Relaxed point defects in MoTeSe (Pnma)

Each is one defect in a periodic cell, named by the atoms that it adds and removes. Nearby atoms may have rearranged, and its site needn't be the most stable one. Unless it was free, the lattice is the bulk crystal's, which may come from another functional.

One Mo vacancy (Mo23Se24Te24), relaxed in r2SCAN+rVV10:
71
Lattice="0 0 -11.8095 0 10.254 5.9048 13.9727 0 11.8095" pbc="T T T"
Se 1.828 0.855 -9.331
Te 1.614 2.567 -6.475
Te 1.627 6.029 -6.535
Mo 3.514 0.855 -5.533
Mo 3.486 4.296 -5.542
Te 5.428 0.855 -3.594
Se 1.916 4.261 -3.559
Te 5.402 4.339 -3.625
Se 1.869 7.7 -3.56
Se 2.013 0.855 -3.519
Mo 3.598 2.623 -2.595
Mo 3.496 5.991 -2.602
Mo 3.45 9.411 -2.564
Te 8.594 2.57 -2.326
Se 5.118 2.595 -0.668
Te 1.716 2.388 -0.579
Te 1.627 5.934 -0.63
Se 5.073 5.95 -0.623
Te 1.614 9.396 -0.571
Se 5.08 9.388 -0.631
Mo 10.472 2.563 -0.367
Mo 3.485 4.231 0.393
Mo 3.486 7.667 0.362
Se 8.877 0.855 0.621
Te 12.336 0.855 0.622
Se 8.881 4.273 0.619
Se 8.887 7.69 0.614
Te 5.189 0.855 2.097
Te 5.348 4.228 2.333
Se 1.869 4.263 2.345
Te 5.402 7.624 2.28
Se 1.916 7.702 2.346
Mo 10.471 0.855 2.588
Mo 10.472 4.266 2.586
Mo 10.467 7.69 2.587
Mo 3.45 2.552 3.341
Mo 3.496 5.972 3.303
Mo 3.598 9.34 3.309
Te 8.603 2.556 3.576
Se 12.074 2.56 3.569
Te 8.61 5.975 3.578
Se 12.067 5.98 3.568
Te 8.594 9.393 3.578
Se 5.118 9.368 5.237
Se 5.08 2.575 5.274
Se 5.073 6.013 5.281
Te 1.716 9.575 5.326
Mo 10.485 2.564 5.537
Mo 10.483 5.985 5.54
Mo 10.472 9.4 5.538
Mo 3.485 7.732 6.298
Se 8.886 0.855 6.517
Te 12.342 0.855 6.54
Se 8.887 4.273 6.519
Te 12.346 4.276 6.533
Se 8.881 7.69 6.524
Te 12.347 7.701 6.524
Te 5.348 7.735 8.237
Mo 10.459 0.855 8.495
Mo 10.467 4.273 8.492
Mo 10.472 7.697 8.491
Se 12.062 2.562 9.476
Te 8.61 5.988 9.483
Se 12.067 5.983 9.473
Te 8.603 9.407 9.481
Se 12.074 9.403 9.474
Mo 10.483 5.978 11.445
Mo 10.485 9.399 11.441
Te 12.347 4.262 12.429
Te 12.346 7.687 12.437
Se 12.062 9.401 15.381
